Relaxed structures: GaAs/AlAs0.9375Sb0.0625 on AlAs(001)

Each layer is strained to the substrate's lattice, and an alloy is one quasirandom cell.

A superlattice of the two layers (Al24As47Ga24Sb), relaxed in r2SCAN:
96
Lattice="8.0115 0 0 0 8.0115 0 0 0 34.0952" pbc="T T T"
Ga 0 4.017 0.7
Ga 4.006 4.007 0.68
Ga 0 8.001 0.7
Ga 4.006 8.011 0.68
As 2.008 4.01 2.104
As 6.004 4.01 2.104
As 2.008 8.007 2.104
As 6.004 8.007 2.104
Ga 2.004 2.003 3.513
Ga 6.007 2.003 3.513
Ga 2.007 6.009 3.521
Ga 6.004 6.009 3.521
As 0 2.003 4.926
As 4.006 2.003 4.93
As 0 6.009 4.929
As 4.006 6.009 4.938
Ga 0 0.001 6.343
Ga 4.006 0.002 6.346
Ga 0 4.005 6.343
Ga 4.006 4.004 6.346
As 2.002 0.001 7.759
As 6.01 0.001 7.759
As 2.002 4.005 7.759
As 6.01 4.005 7.759
Ga 2.002 2.003 9.173
Ga 6.009 2.003 9.173
Ga 2.003 6.009 9.172
Ga 6.009 6.009 9.172
As 0 2.003 10.588
As 4.006 2.003 10.586
As 0 6.009 10.586
As 4.006 6.009 10.586
Ga 0 0 12
Ga 4.006 0 12.001
Ga 0 4.006 12
Ga 4.006 4.005 12.001
As 2.002 0 13.413
As 6.009 0 13.413
As 2.002 4.005 13.413
As 6.009 4.005 13.413
Ga 2.002 2.003 14.828
Ga 6.01 2.003 14.828
Ga 2.002 6.009 14.826
Ga 6.009 6.009 14.826
As 4.006 2.003 16.247
As 0 6.009 16.248
As 4.006 6.009 16.241
As 0 2.003 16.252
Al 0 4.008 17.662
Al 4.006 4.01 17.654
Al 0 8.01 17.662
Al 4.006 8.007 17.654
As 2.007 4.011 19.075
As 6.004 4.011 19.075
As 2.007 8.006 19.075
As 6.004 8.006 19.075
Al 2.014 2.003 20.483
Al 5.997 2.003 20.483
Al 2.005 6.009 20.503
Al 6.007 6.009 20.503
As 0 2.003 21.871
As 4.006 2.003 21.921
As 0 6.009 21.921
As 4.006 6.009 21.929
Al 0 0.026 23.309
Al 4.006 0.002 23.347
Al 0 3.979 23.309
Al 4.006 4.004 23.347
As 1.983 0.025 24.746
As 6.028 0.025 24.746
As 1.983 3.981 24.746
As 6.028 3.981 24.746
Al 1.904 6.009 26.119
Al 6.107 6.009 26.119
Al 1.997 2.003 26.211
Al 6.014 2.003 26.211
As 0 2.003 27.64
As 4.006 2.003 27.637
As 0 6.009 27.643
Sb 4.006 6.009 27.641
Al 0 0.006 29.07
Al 0 4 29.07
Al 4.006 0.099 29.162
Al 4.006 3.907 29.162
As 1.978 0.019 30.535
As 6.033 0.019 30.535
As 1.978 3.986 30.535
As 6.033 3.986 30.535
Al 2.001 6.009 31.935
Al 6.011 6.009 31.935
Al 1.976 2.003 31.972
Al 6.035 2.003 31.972
As 4.006 6.009 33.347
As 0 2.003 33.404
As 4.006 2.003 33.353
As 0 6.009 33.356
